Relaxed structures from a DFT study of the fcc Ir(111) / 4 atomic planes of Mo2N (fcc metal with ordered N in half of its octahedral holes)(001) / fcc Ir(111) junction

They can include metastable forms and reference structures, such as a clean host or a free molecule. Learned potentials proposed many of the starting structures, and made any amorphous part.

The stack (Ir170Mo48N24), relaxed in r2SCAN under constraints:
242
Lattice="9.7064 0 0 4.0334 11.2065 0 0 0 42" pbc="T T F"
Ir 7.085 0.475 6.5
Ir 4.468 1.134 6.5
Ir 1.85 1.793 6.5
Ir 8.939 2.452 6.5
Ir 6.321 3.111 6.5
Ir 3.704 3.771 6.5
Ir 10.793 4.43 6.5
Ir 8.175 5.089 6.5
Ir 5.558 5.748 6.5
Ir 2.94 6.407 6.5
Ir 10.029 7.067 6.5
Ir 7.411 7.726 6.5
Ir 4.794 8.385 6.5
Ir 11.883 9.044 6.5
Ir 9.265 9.703 6.5
Ir 6.647 10.363 6.5
Ir 4.03 11.022 6.5
Ir 5.588 0.031 8.72
Ir 2.97 0.69 8.72
Ir 10.059 1.35 8.72
Ir 7.442 2.009 8.72
Ir 4.824 2.668 8.72
Ir 2.207 3.327 8.72
Ir 9.295 3.986 8.72
Ir 6.678 4.646 8.72
Ir 4.06 5.305 8.72
Ir 11.149 5.964 8.72
Ir 8.532 6.623 8.72
Ir 5.914 7.282 8.72
Ir 3.296 7.942 8.72
Ir 10.385 8.601 8.72
Ir 7.768 9.26 8.72
Ir 5.15 9.919 8.72
Ir 12.239 10.578 8.72
Ir 1.477 0.235 10.935
Ir 8.565 0.896 10.91
Ir 5.941 1.558 10.907
Ir 3.323 2.221 10.898
Ir 10.419 2.877 10.891
Ir 7.796 3.539 10.894
Ir 5.181 4.199 10.916
Ir 2.565 4.858 10.912
Ir 9.646 5.52 10.917
Ir 7.024 6.185 10.939
Ir 4.411 6.844 10.937
Ir 11.505 7.506 10.93
Ir 8.879 8.164 10.922
Ir 6.267 8.823 10.938
Ir 3.66 9.478 10.931
Ir 10.748 10.124 10.912
Ir 8.124 10.78 10.926
Ir 7.068 0.449 13.109
Ir 4.422 1.13 13.111
Ir 1.836 1.79 13.137
Ir 8.942 2.459 13.091
Ir 6.318 3.11 13.11
Ir 3.691 3.765 13.125
Ir 10.782 4.404 13.122
Ir 8.143 5.064 13.132
Ir 2.919 6.377 13.142
Ir 10 7.04 13.124
Ir 9.238 9.684 13.129
Ir 5.523 5.726 13.18
Ir 7.377 7.724 13.16
Ir 4.78 8.384 13.172
Ir 11.879 9.037 13.165
Ir 6.626 10.344 13.215
Ir 4.013 11.015 13.172
Ir 7.476 1.987 15.237
Ir 5.593 0.036 15.261
Ir 10.046 1.373 15.324
Ir 4.821 2.63 15.304
Ir 11.134 5.958 15.3
Ir 8.512 6.622 15.329
Ir 10.312 8.619 15.335
Ir 2.969 0.693 15.395
Ir 9.294 3.952 15.407
Ir 5.883 7.319 15.358
Ir 3.237 7.956 15.371
Ir 2.222 3.269 15.453
Ir 6.627 4.612 15.492
Ir 4.004 5.279 15.545
Ir 12.21 10.569 15.534
Ir 7.741 9.262 15.714
Ir 5.124 9.926 15.744
Mo 6.517 2.416 17.466
Mo 10.142 10.209 17.528
Mo 8.097 4.965 17.556
Mo 2.386 6.556 17.588
Mo 9.129 7.723 17.645
Mo 9.855 0.631 17.708
Mo 3.81 3.01 17.671
Mo 10.758 3.978 17.704
Mo 5.296 5.768 17.697
Mo 6.253 8.583 17.752
Mo 13.042 9.313 17.79
Mo 3.199 0.128 17.879
N 4.962 1.122 17.975
N 10.05 5.848 17.996
N 4.345 7.531 18.04
N 11.114 8.406 18.044
N 7.154 6.744 18.09
N 8.096 1.46 18.228
Mo 8.97 2.888 19.403
Mo 5.981 3.976 19.523
N 10.098 10.41 19.549
Mo 2.109 1.945 19.601
N 7.993 4.72 19.634
Mo 7.985 0.054 19.668
Mo 3.158 4.768 19.699
Mo 8.202 9.481 19.67
N 9.966 1.007 19.847
N 4.131 2.927 19.825
Mo 5.28 10.294 19.79
N 11.928 6.598 19.94
Mo 5.055 1.045 19.991
Mo 9.932 5.64 19.988
Mo 4.132 7.476 20.015
N 6.214 8.492 20.005
Mo 7.1 6.666 20.085
Mo 11.075 8.463 20.059
Mo 3.192 0.102 21.589
Mo 10.901 3.79 21.644
Mo 13.013 9.423 21.648
N 6.127 3.798 21.738
Mo 8.208 4.716 21.697
Mo 5.16 5.659 21.665
Mo 10.143 10.325 21.689
N 8.051 0.132 21.768
N 2.216 1.963 21.812
N 8.166 9.433 21.827
Mo 10.013 1.034 22.024
Mo 7.011 1.958 21.959
Mo 4.133 2.899 21.998
N 10.105 5.728 22.077
N 4.312 7.595 22.095
Mo 9.081 7.556 22.135
Mo 12.003 6.678 22.185
Mo 6.29 8.47 22.219
N 3.281 0.1 23.612
N 13.104 9.526 23.647
N 10.922 3.824 23.656
N 7.904 4.712 23.673
N 5.099 5.635 23.66
N 10.258 10.406 23.665
Mo 5.189 1.039 23.849
Mo 8.955 2.91 23.864
Mo 3.173 4.699 23.897
Mo 5.365 10.449 23.89
Mo 8.145 0.28 23.951
Mo 5.978 3.682 23.951
Mo 6.968 6.472 24.041
Mo 11.254 8.635 24.034
Mo 2.246 1.985 24.052
Mo 9.8 5.607 24.146
Mo 4.272 7.609 24.139
Mo 8.371 9.506 24.076
Ir 7.073 1.978 25.852
Ir 9.695 1.297 25.972
Ir 4.463 2.639 25.967
Ir 5.193 0.017 26.34
Ir 2.559 0.661 26.314
Ir 1.883 3.286 26.327
Ir 8.97 3.931 26.334
Ir 3.708 5.307 26.34
Ir 8.212 6.597 26.273
Ir 5.595 7.247 26.324
Ir 2.9 7.955 26.325
Ir 9.986 8.612 26.261
Ir 7.378 9.231 26.314
Ir 4.79 9.843 26.336
Ir 6.322 4.61 26.367
Ir 10.837 5.951 26.355
Ir 11.879 10.552 26.36
Ir 1.106 0.229 28.499
Ir 8.208 0.906 28.478
Ir 5.585 1.576 28.462
Ir 2.97 2.214 28.513
Ir 10.056 2.86 28.511
Ir 7.443 3.513 28.516
Ir 4.831 4.174 28.526
Ir 9.315 5.508 28.544
Ir 8.514 8.137 28.55
Ir 12.993 9.451 28.549
Ir 10.372 10.116 28.53
Ir 7.765 10.773 28.534
Ir 2.228 4.849 28.555
Ir 6.7 6.157 28.568
Ir 4.068 6.822 28.57
Ir 11.137 7.489 28.574
Ir 5.895 8.786 28.565
Ir 6.703 0.46 30.719
Ir 4.084 1.114 30.732
Ir 1.466 1.763 30.742
Ir 8.561 2.416 30.737
Ir 5.948 3.075 30.742
Ir 13.355 11.002 30.739
Ir 3.335 3.728 30.753
Ir 10.423 4.393 30.751
Ir 7.809 5.053 30.752
Ir 5.188 5.714 30.759
Ir 2.564 6.387 30.771
Ir 9.648 7.048 30.769
Ir 7.031 7.708 30.776
Ir 4.406 8.366 30.781
Ir 11.498 9.032 30.772
Ir 8.884 9.685 30.765
Ir 6.265 10.341 30.753
Ir 5.209 0.002 32.952
Ir 2.591 0.662 32.952
Ir 9.68 1.321 32.952
Ir 7.063 1.98 32.952
Ir 4.445 2.639 32.952
Ir 1.828 3.299 32.952
Ir 8.916 3.958 32.952
Ir 6.299 4.617 32.952
Ir 3.681 5.276 32.952
Ir 10.77 5.935 32.952
Ir 8.153 6.595 32.952
Ir 5.535 7.254 32.952
Ir 2.917 7.913 32.952
Ir 10.006 8.572 32.952
Ir 7.389 9.231 32.952
Ir 4.771 9.891 32.952
Ir 11.86 10.55 32.952
Ir 1.094 0.218 35.172
Ir 8.183 0.877 35.172
Ir 5.565 1.537 35.172
Ir 2.948 2.196 35.172
Ir 10.037 2.855 35.172
Ir 7.419 3.514 35.172
Ir 4.802 4.173 35.172
Ir 2.184 4.833 35.172
Ir 9.273 5.492 35.172
Ir 6.655 6.151 35.172
Ir 4.038 6.81 35.172
Ir 11.127 7.47 35.172
Ir 8.509 8.129 35.172
Ir 5.891 8.788 35.172
Ir 12.98 9.447 35.172
Ir 10.363 10.106 35.172
Ir 7.745 10.766 35.172

The stack (Ir170Mo48N24), relaxed in r2SCAN under constraints:
242
Lattice="9.7064 0 0 4.0334 11.2065 0 0 0 42" pbc="T T F"
Ir 6.554 0.204 6.5
Ir 3.937 0.863 6.5
Ir 1.319 1.522 6.5
Ir 8.408 2.182 6.5
Ir 5.79 2.841 6.5
Ir 3.173 3.5 6.5
Ir 10.262 4.159 6.5
Ir 7.644 4.818 6.5
Ir 5.027 5.478 6.5
Ir 2.409 6.137 6.5
Ir 9.498 6.796 6.5
Ir 6.88 7.455 6.5
Ir 4.263 8.114 6.5
Ir 11.352 8.774 6.5
Ir 8.734 9.433 6.5
Ir 6.116 10.092 6.5
Ir 13.205 10.751 6.5
Ir 2.44 0.42 8.72
Ir 9.528 1.079 8.72
Ir 6.911 1.738 8.72
Ir 4.293 2.397 8.72
Ir 1.676 3.057 8.72
Ir 8.764 3.716 8.72
Ir 6.147 4.375 8.72
Ir 3.529 5.034 8.72
Ir 10.618 5.693 8.72
Ir 8.001 6.353 8.72
Ir 5.383 7.012 8.72
Ir 2.765 7.671 8.72
Ir 9.854 8.33 8.72
Ir 7.237 8.989 8.72
Ir 4.619 9.649 8.72
Ir 11.708 10.308 8.72
Ir 9.09 10.967 8.72
Ir 8.033 0.626 10.91
Ir 5.41 1.289 10.906
Ir 2.791 1.952 10.895
Ir 9.885 2.608 10.891
Ir 7.264 3.27 10.895
Ir 4.651 3.931 10.917
Ir 2.034 4.588 10.915
Ir 9.115 5.248 10.92
Ir 6.494 5.913 10.942
Ir 3.881 6.573 10.939
Ir 10.974 7.234 10.932
Ir 8.349 7.891 10.923
Ir 5.738 8.549 10.938
Ir 12.836 9.206 10.929
Ir 10.217 9.853 10.909
Ir 7.593 10.509 10.922
Ir 4.979 11.171 10.931
Ir 6.534 0.179 13.104
Ir 3.89 0.862 13.107
Ir 1.304 1.522 13.131
Ir 8.409 2.191 13.097
Ir 5.788 2.838 13.112
Ir 3.161 3.495 13.126
Ir 10.251 4.131 13.126
Ir 7.614 4.792 13.14
Ir 2.39 6.103 13.144
Ir 9.471 6.768 13.128
Ir 8.707 9.415 13.122
Ir 4.995 5.451 13.185
Ir 6.851 7.453 13.165
Ir 4.251 8.113 13.172
Ir 11.348 8.767 13.161
Ir 6.095 10.077 13.203
Ir 13.189 10.746 13.164
Ir 6.94 1.714 15.244
Ir 9.519 1.103 15.317
Ir 4.295 2.369 15.3
Ir 10.602 5.683 15.309
Ir 7.985 6.346 15.341
Ir 9.777 8.352 15.328
Ir 9.087 10.968 15.256
Ir 2.432 0.425 15.393
Ir 1.699 2.997 15.45
Ir 8.755 3.684 15.442
Ir 5.352 7.042 15.361
Ir 12.413 7.683 15.366
Ir 6.109 4.351 15.526
Ir 11.675 10.301 15.508
Ir 3.482 5.011 15.566
Ir 7.204 8.98 15.684
Ir 4.585 9.649 15.706
Mo 6.038 2.228 17.469
Mo 9.673 9.98 17.515
Mo 7.579 4.717 17.625
Mo 11.578 6.313 17.569
Mo 8.622 7.496 17.637
Mo 9.353 0.447 17.703
Mo 3.328 2.833 17.673
Mo 10.258 3.752 17.673
Mo 4.79 5.529 17.714
Mo 5.723 8.349 17.727
Mo 12.55 9.099 17.76
Mo 6.751 11.145 17.847
N 4.465 0.934 17.962
N 9.525 5.607 18.018
N 3.808 7.287 18.033
N 10.623 8.174 18.021
N 6.674 6.508 18.09
N 7.611 1.276 18.248
Mo 8.445 2.674 19.495
N 9.598 10.212 19.522
Mo 1.598 1.745 19.578
Mo 5.506 3.759 19.595
Mo 7.691 9.262 19.639
Mo 2.693 4.568 19.702
Mo 4.749 10.093 19.745
Mo 11.512 11.054 19.666
N 3.64 2.723 19.823
N 7.554 4.503 19.847
N 9.473 0.803 19.874
N 11.478 6.406 19.91
N 5.706 8.272 19.94
Mo 4.556 0.844 19.976
Mo 9.555 5.416 20.002
Mo 3.726 7.307 20.019
Mo 10.568 8.259 20.033
Mo 6.629 6.43 20.093
Mo 6.72 11.094 21.543
Mo 10.436 3.592 21.674
Mo 4.663 5.47 21.696
Mo 8.55 7.34 21.668
Mo 12.49 9.218 21.653
Mo 9.59 10.169 21.663
N 1.681 1.723 21.785
N 5.584 3.569 21.78
N 7.626 9.228 21.8
N 11.563 11.116 21.77
Mo 6.513 1.727 21.991
Mo 3.606 2.679 21.99
Mo 7.541 4.461 22.024
Mo 9.48 0.808 22.055
N 9.509 5.481 22.102
Mo 11.48 6.413 22.098
N 3.712 7.352 22.136
Mo 5.689 8.278 22.113
N 9.672 10.137 23.646
N 6.743 11.047 23.581
N 10.434 3.622 23.703
N 4.614 5.436 23.697
N 8.557 7.376 23.687
N 12.48 9.285 23.657
Mo 4.626 0.773 23.836
Mo 2.714 4.474 23.803
Mo 8.581 2.663 23.873
Mo 5.453 3.446 23.937
Mo 6.457 6.373 23.863
Mo 4.821 10.246 23.916
Mo 1.773 1.754 24.013
Mo 11.595 11.201 23.961
Mo 9.223 5.483 24.108
Mo 10.598 8.34 24.058
Mo 7.796 9.222 24.146
Mo 3.698 7.481 24.155
Ir 6.392 1.596 25.838
Ir 3.772 2.275 25.943
Ir 8.985 0.893 26.057
Ir 1.872 0.287 26.256
Ir 1.186 2.859 26.339
Ir 8.284 3.592 26.251
Ir 3.012 4.901 26.316
Ir 7.513 6.128 26.296
Ir 4.927 6.815 26.32
Ir 11.921 7.503 26.309
Ir 9.329 8.201 26.346
Ir 6.701 8.818 26.306
Ir 4.115 9.465 26.31
Ir 11.187 10.149 26.341
Ir 8.549 10.844 26.305
Ir 5.651 4.208 26.363
Ir 10.15 5.52 26.396
Ir 7.889 1.996 28.43
Ir 6.032 0.059 28.498
Ir 3.427 0.706 28.491
Ir 0.806 1.352 28.5
Ir 5.278 2.671 28.486
Ir 2.664 3.33 28.499
Ir 9.736 3.995 28.54
Ir 7.133 4.647 28.549
Ir 4.516 5.317 28.543
Ir 8.195 9.27 28.539
Ir 5.586 9.917 28.537
Ir 12.686 10.593 28.505
Ir 11.631 5.988 28.57
Ir 8.992 6.632 28.554
Ir 6.378 7.285 28.556
Ir 3.746 7.944 28.554
Ir 10.825 8.611 28.567
Ir 7.533 0.491 30.732
Ir 4.921 1.149 30.728
Ir 2.309 1.801 30.733
Ir 9.395 2.447 30.727
Ir 6.78 3.104 30.72
Ir 4.157 3.767 30.736
Ir 11.246 4.427 30.75
Ir 12.331 9.057 30.742
Ir 9.706 9.721 30.741
Ir 7.09 10.382 30.738
Ir 4.473 11.044 30.738
Ir 8.627 5.088 30.766
Ir 6.01 5.742 30.769
Ir 3.399 6.409 30.776
Ir 10.478 7.067 30.771
Ir 7.864 7.727 30.763
Ir 5.245 8.39 30.759
Ir 1.946 0.266 32.945
Ir 9.035 0.925 32.945
Ir 6.417 1.584 32.945
Ir 3.8 2.243 32.945
Ir 1.182 2.902 32.945
Ir 8.271 3.562 32.945
Ir 5.653 4.221 32.945
Ir 3.036 4.88 32.945
Ir 10.125 5.539 32.945
Ir 7.507 6.198 32.945
Ir 4.889 6.858 32.945
Ir 11.978 7.517 32.945
Ir 9.361 8.176 32.945
Ir 6.743 8.835 32.945
Ir 4.126 9.495 32.945
Ir 11.214 10.154 32.945
Ir 8.597 10.813 32.945
Ir 6.061 0.05 35.165
Ir 3.443 0.709 35.165
Ir 0.826 1.368 35.165
Ir 7.914 2.027 35.165
Ir 5.297 2.687 35.165
Ir 2.679 3.346 35.165
Ir 9.768 4.005 35.165
Ir 7.151 4.664 35.165
Ir 4.533 5.324 35.165
Ir 11.622 5.983 35.165
Ir 9.004 6.642 35.165
Ir 6.387 7.301 35.165
Ir 3.769 7.96 35.165
Ir 10.858 8.62 35.165
Ir 8.24 9.279 35.165
Ir 5.623 9.938 35.165
Ir 12.712 10.597 35.165

The stack (Ir170Mo48N24), relaxed in r2SCAN under constraints:
242
Lattice="9.7064 0 0 4.0334 11.2065 0 0 0 42" pbc="T T F"
Ir 6.554 0.204 6.5
Ir 3.937 0.863 6.5
Ir 1.319 1.522 6.5
Ir 8.408 2.182 6.5
Ir 5.79 2.841 6.5
Ir 3.173 3.5 6.5
Ir 10.262 4.159 6.5
Ir 7.644 4.818 6.5
Ir 5.027 5.478 6.5
Ir 2.409 6.137 6.5
Ir 9.498 6.796 6.5
Ir 6.88 7.455 6.5
Ir 4.263 8.114 6.5
Ir 11.352 8.774 6.5
Ir 8.734 9.433 6.5
Ir 6.116 10.092 6.5
Ir 13.205 10.751 6.5
Ir 2.44 0.42 8.72
Ir 9.528 1.079 8.72
Ir 6.911 1.738 8.72
Ir 4.293 2.397 8.72
Ir 1.676 3.057 8.72
Ir 8.764 3.716 8.72
Ir 6.147 4.375 8.72
Ir 3.529 5.034 8.72
Ir 10.618 5.693 8.72
Ir 8.001 6.353 8.72
Ir 5.383 7.012 8.72
Ir 2.765 7.671 8.72
Ir 9.854 8.33 8.72
Ir 7.237 8.989 8.72
Ir 4.619 9.649 8.72
Ir 11.708 10.308 8.72
Ir 9.09 10.967 8.72
Ir 8.034 0.626 10.91
Ir 5.41 1.288 10.906
Ir 2.791 1.952 10.896
Ir 9.886 2.607 10.892
Ir 7.264 3.269 10.895
Ir 4.651 3.93 10.917
Ir 2.034 4.587 10.915
Ir 9.115 5.248 10.92
Ir 6.494 5.913 10.942
Ir 3.881 6.572 10.939
Ir 10.974 7.234 10.932
Ir 8.349 7.891 10.923
Ir 5.738 8.549 10.938
Ir 12.836 9.206 10.93
Ir 10.217 9.853 10.909
Ir 7.593 10.509 10.923
Ir 4.979 11.171 10.933
Ir 6.535 0.179 13.105
Ir 3.89 0.861 13.108
Ir 1.304 1.521 13.132
Ir 8.41 2.19 13.097
Ir 5.788 2.838 13.111
Ir 3.161 3.494 13.127
Ir 10.25 4.13 13.126
Ir 7.613 4.791 13.14
Ir 2.389 6.103 13.144
Ir 9.47 6.768 13.127
Ir 8.706 9.414 13.124
Ir 4.995 5.451 13.185
Ir 6.85 7.452 13.165
Ir 4.251 8.113 13.172
Ir 11.348 8.766 13.162
Ir 6.095 10.076 13.206
Ir 13.189 10.745 13.167
Ir 6.941 1.714 15.244
Ir 9.518 1.102 15.321
Ir 4.293 2.365 15.301
Ir 10.6 5.682 15.306
Ir 7.983 6.344 15.341
Ir 9.777 8.351 15.329
Ir 9.089 10.968 15.256
Ir 2.433 0.424 15.393
Ir 8.755 3.683 15.44
Ir 5.351 7.042 15.362
Ir 12.412 7.683 15.366
Ir 1.696 2.996 15.454
Ir 6.107 4.346 15.524
Ir 11.675 10.3 15.517
Ir 3.479 5.009 15.559
Ir 7.206 8.981 15.694
Ir 4.587 9.651 15.72
Mo 6.028 2.208 17.469
Mo 9.656 9.968 17.518
Mo 7.572 4.704 17.622
Mo 11.569 6.302 17.567
Mo 8.616 7.48 17.64
Mo 9.342 0.426 17.707
Mo 3.318 2.798 17.674
Mo 10.248 3.732 17.682
Mo 4.781 5.513 17.711
Mo 5.719 8.333 17.734
Mo 12.541 9.082 17.765
Mo 6.733 11.12 17.85
N 4.455 0.905 17.965
N 9.519 5.589 18.021
N 3.799 7.27 18.034
N 10.612 8.16 18.024
N 6.661 6.491 18.091
N 7.598 1.257 18.25
Mo 8.441 2.659 19.489
N 9.589 10.19 19.528
Mo 1.59 1.721 19.594
Mo 5.495 3.739 19.588
Mo 7.682 9.242 19.649
Mo 2.68 4.543 19.689
Mo 11.504 11.034 19.668
N 3.634 2.705 19.829
N 7.544 4.485 19.836
Mo 4.741 10.071 19.752
N 9.463 0.781 19.869
N 11.47 6.384 19.907
Mo 4.542 0.822 19.978
Mo 9.547 5.403 20.007
Mo 3.715 7.286 20.02
Mo 10.557 8.236 20.037
N 5.694 8.252 19.951
Mo 6.617 6.411 20.095
Mo 6.714 11.075 21.56
Mo 10.414 3.571 21.673
Mo 4.655 5.449 21.695
Mo 8.539 7.315 21.68
Mo 12.486 9.192 21.659
Mo 9.583 10.145 21.67
N 1.672 1.707 21.809
N 5.57 3.547 21.78
N 7.616 9.207 21.807
N 11.551 11.092 21.771
Mo 9.471 0.783 22.047
Mo 6.494 1.706 21.983
Mo 3.587 2.659 21.999
Mo 7.534 4.451 22.008
N 9.493 5.456 22.119
Mo 11.457 6.383 22.098
N 3.705 7.329 22.134
Mo 5.68 8.255 22.134
N 9.69 10.119 23.649
N 6.747 11.036 23.599
N 10.407 3.593 23.701
N 4.607 5.418 23.685
N 8.559 7.342 23.699
N 12.493 9.241 23.658
Mo 4.633 0.771 23.84
Mo 2.671 4.439 23.846
Mo 8.51 2.647 23.855
Mo 5.444 3.449 23.928
Mo 6.483 6.336 23.868
Mo 4.807 10.215 23.896
Mo 1.716 1.722 24.042
Mo 11.611 11.188 23.957
Mo 9.223 5.423 24.139
Mo 10.618 8.305 24.051
Mo 7.824 9.206 24.135
Mo 3.692 7.362 24.161
Ir 6.469 1.684 25.813
Ir 9.08 0.971 26.007
Ir 3.854 2.345 25.957
Ir 8.357 3.663 26.241
Ir 1.954 0.352 26.299
Ir 1.272 2.978 26.331
Ir 5.725 4.312 26.34
Ir 3.096 5.004 26.321
Ir 7.583 6.242 26.314
Ir 5.006 6.938 26.325
Ir 11.986 7.646 26.322
Ir 6.774 8.923 26.313
Ir 4.188 9.525 26.322
Ir 8.621 10.914 26.325
Ir 10.223 5.646 26.396
Ir 9.395 8.324 26.358
Ir 11.265 10.24 26.356
Ir 7.6 0.602 28.469
Ir 4.979 1.269 28.459
Ir 2.361 1.911 28.507
Ir 9.44 2.558 28.484
Ir 6.838 3.205 28.499
Ir 4.229 3.864 28.507
Ir 7.905 7.817 28.548
Ir 12.392 9.144 28.545
Ir 9.768 9.823 28.547
Ir 7.153 10.473 28.529
Ir 4.53 11.128 28.489
Ir 11.331 4.531 28.568
Ir 8.713 5.192 28.552
Ir 6.09 5.841 28.576
Ir 3.464 6.51 28.561
Ir 10.538 7.18 28.591
Ir 5.291 8.48 28.564
Ir 6.098 0.156 30.717
Ir 3.478 0.808 30.724
Ir 0.86 1.457 30.734
Ir 7.954 2.11 30.727
Ir 5.342 2.77 30.737
Ir 9.814 4.083 30.75
Ir 5.657 10.033 30.745
Ir 12.751 10.695 30.735
Ir 2.731 3.422 30.751
Ir 7.203 4.743 30.756
Ir 4.583 5.407 30.756
Ir 11.668 6.08 30.77
Ir 9.041 6.74 30.771
Ir 6.422 7.4 30.775
Ir 3.799 8.057 30.779
Ir 10.892 8.727 30.773
Ir 8.274 9.376 30.76
Ir 1.986 0.355 32.949
Ir 9.074 1.014 32.949
Ir 6.457 1.673 32.949
Ir 3.839 2.332 32.949
Ir 1.222 2.992 32.949
Ir 8.311 3.651 32.949
Ir 5.693 4.31 32.949
Ir 3.075 4.969 32.949
Ir 10.164 5.628 32.949
Ir 7.547 6.288 32.949
Ir 4.929 6.947 32.949
Ir 12.018 7.606 32.949
Ir 9.4 8.265 32.949
Ir 6.783 8.924 32.949
Ir 4.165 9.584 32.949
Ir 11.254 10.243 32.949
Ir 8.637 10.902 32.949
Ir 7.577 0.571 35.169
Ir 4.96 1.23 35.169
Ir 2.342 1.889 35.169
Ir 9.431 2.548 35.169
Ir 6.813 3.207 35.169
Ir 4.196 3.867 35.169
Ir 11.285 4.526 35.169
Ir 8.667 5.185 35.169
Ir 6.049 5.844 35.169
Ir 3.432 6.503 35.169
Ir 10.521 7.163 35.169
Ir 7.903 7.822 35.169
Ir 5.286 8.481 35.169
Ir 12.374 9.14 35.169
Ir 9.757 9.799 35.169
Ir 7.139 10.459 35.169
Ir 4.522 11.118 35.169
